Relaxed structures: monolayer BiOI on Au(110)

The learned potential PET-MAD placed the sheet on the contact. DFT then relaxed the sheet and the contact's outer planes.

The sheet on a slab of the contact (Au24Bi6I6O6), relaxed in r2SCAN+rVV10:
42
Lattice="3.9845 3.9845 0 -7.9689 3.9845 0 0 0 30.11" pbc="T T F"
Au -0.498 2.49 7.077
Au -5.479 3.486 7.077
Au 1.494 4.482 7.077
Au -3.486 5.479 7.077
Au 0 0 8.308
Au 1.992 1.992 8.308
Au -2.988 2.988 8.308
Au -0.996 4.981 8.308
Au -0.498 2.49 9.911
Au -5.479 3.486 9.911
Au 1.494 4.482 9.911
Au -3.486 5.479 9.911
Au 0 0 11.264
Au 1.992 1.992 11.264
Au -2.988 2.988 11.264
Au -0.996 4.981 11.264
Au -0.49 2.479 12.847
Au -5.489 3.494 12.848
Au 1.502 4.473 12.85
Au -3.498 5.486 12.851
Au -0.01 0.007 14.121
Au -2.989 2.986 14.074
Au -0.998 4.979 14.077
Au -5.971 5.967 14.122
I -3.02 3.026 16.924
I 0.96 3.03 16.862
I -3.013 7.005 16.866
Bi -1.018 1.025 18.768
Bi -5.021 5.028 18.768
Bi -1.025 5.017 18.771
O 0.966 1.034 19.974
O -5.012 3.029 19.975
O -1.025 3.022 19.975
O 2.958 3.026 19.974
O -3.022 5.019 19.974
O 0.969 5.017 19.974
Bi -3.019 3.026 21.201
Bi 0.962 3.029 21.205
Bi -3.015 7.006 21.204
I -1.026 1.034 23.047
I -5.011 5.018 23.047
I -1.026 5.018 23.042

The sheet on a slab of the contact (Au28Bi6I6O6), relaxed in r2SCAN+rVV10:
46
Lattice="3.9845 3.9845 0 -7.9689 3.9845 0 0 0 31.5576" pbc="T T F"
Au 0 0 7.061
Au 1.992 1.992 7.061
Au -2.988 2.988 7.061
Au -0.996 4.981 7.061
Au -0.498 2.49 8.296
Au -5.479 3.486 8.296
Au 1.494 4.482 8.296
Au -3.486 5.479 8.296
Au 0 0 9.889
Au 1.992 1.992 9.889
Au -2.988 2.988 9.889
Au -0.996 4.981 9.889
Au -0.498 2.49 11.291
Au -5.479 3.486 11.291
Au 1.494 4.482 11.291
Au -3.486 5.479 11.291
Au 0 0 12.743
Au 1.992 1.992 12.743
Au -2.988 2.988 12.743
Au -0.996 4.981 12.743
Au -0.488 2.486 14.283
Au -5.485 3.493 14.284
Au 1.501 4.474 14.284
Au -3.491 5.488 14.284
Au -2.985 2.988 15.537
Au -0.995 4.982 15.548
Au -0.011 0.014 15.578
Au -5.962 5.966 15.579
I 0.961 3.036 18.318
I -3.016 7.012 18.32
I -3.021 3.033 18.382
Bi -1.018 1.03 20.219
Bi -5.023 5.035 20.219
Bi -1.026 5.023 20.221
O 0.964 1.04 21.428
O -5.013 3.034 21.428
O -1.026 3.03 21.429
O 2.957 3.032 21.428
O -3.022 5.025 21.43
O 0.967 5.023 21.43
Bi -3.02 3.033 22.653
Bi 0.96 3.036 22.659
Bi -3.015 7.011 22.658
I -1.027 1.04 24.501
I -5.012 5.024 24.501
I -1.027 5.024 24.498
